Relaxed structures from a DFT study of gaseous c-C4F7; name: heptafluorocyclobutyl radical

They can include metastable forms and fragments. An ion may have rearranged or come apart. Learned potentials proposed many of the starting structures.

The neutral form of the molecule with SMILES F[C]1C(F)(F)C(F)(F)C1(F)F (4 C and 7 F atoms, doublet), relaxed in ωB97X-D3(BJ):
11
pbc="F F F"
F -2.297 0.779 0.294
C -1.072 0.363 0.138
C -0.509 -0.996 -0.117
F -0.847 -1.578 -1.284
F -0.682 -1.91 0.859
C 0.908 -0.307 -0.118
F 1.546 -0.384 -1.289
F 1.714 -0.72 0.865
C 0.232 1.089 0.153
F 0.586 1.663 1.321
F 0.422 2 -0.822

The cation of the molecule with SMILES F[C]1C(F)(F)C(F)(F)C1(F)F (4 C and 7 F atoms, charge +1, singlet), relaxed in ωB97X-D3(BJ):
11
pbc="F F F"
F 0.182 -2.299 -0.649
C 0.085 -1.102 -0.401
C -1.132 -0.167 -0.069
F -1.693 0.221 -1.204
F -1.989 -0.672 0.782
C -0.062 0.871 0.491
F -0.017 0.83 1.815
F -0.184 2.09 0.022
C 1.137 0.032 -0.139
F 2.121 -0.31 0.655
F 1.551 0.506 -1.304

The anion of the molecule with SMILES F[C]1C(F)(F)C(F)(F)C1(F)F (4 C and 7 F atoms, charge -1, singlet), relaxed in ωB97X-D3(BJ):
11
pbc="F F F"
F -2.32 0.783 0.299
C -1.035 0.349 0.129
C -0.524 -0.953 -0.102
F -0.856 -1.667 -1.272
F -0.684 -1.977 0.857
C 0.86 -0.29 -0.115
F 1.554 -0.389 -1.29
F 1.731 -0.717 0.848
C 0.189 1.065 0.147
F 0.625 1.731 1.313
F 0.459 2.063 -0.813

The neutral form of the molecule with SMILES FC1(F)[C]C(F)(F)C1(F)F (4 C and 6 F atoms, triplet), relaxed in ωB97X-D3(BJ):
10
pbc="F F F"
F 1.514 -1.206 -1.107
C 1.121 -0.378 -0.127
F 1.977 -0.5 0.899
C 0.769 1.024 -0.539
C -0.687 0.955 -0.175
F -1.092 1.761 0.819
F -1.561 1.061 -1.188
C -0.398 -0.53 0.276
F -1.054 -1.447 -0.44
F -0.589 -0.741 1.582

The cation of the molecule with SMILES FC1(F)[C]C(F)(F)C1(F)F (4 C and 6 F atoms, charge +1, doublet), relaxed in ωB97X-D3(BJ):
10
pbc="F F F"
F 2.316 -0.514 0.031
C 1.408 0.379 -0.27
F 1.738 1.599 0.082
C -0.005 -0.009 -0.045
C -0.997 0.777 -0.629
F -0.707 1.794 -1.319
F -2.242 0.572 -0.512
C -0.385 -1.146 0.662
F 0.446 -1.852 1.303
F -1.573 -1.6 0.697

The anion of the molecule with SMILES FC1(F)[C]C(F)(F)C1(F)F (4 C and 6 F atoms, charge -1, doublet), relaxed in ωB97X-D3(BJ):
10
pbc="F F F"
F 1.297 -0.944 -1.362
C 1.076 -0.266 -0.167
F 2.107 -0.682 0.645
C 0.808 1.207 -0.256
C -0.655 0.899 -0.14
F -1.409 1.685 0.701
F -1.393 0.867 -1.318
C -0.349 -0.527 0.366
F -1.052 -1.558 -0.184
F -0.432 -0.681 1.716
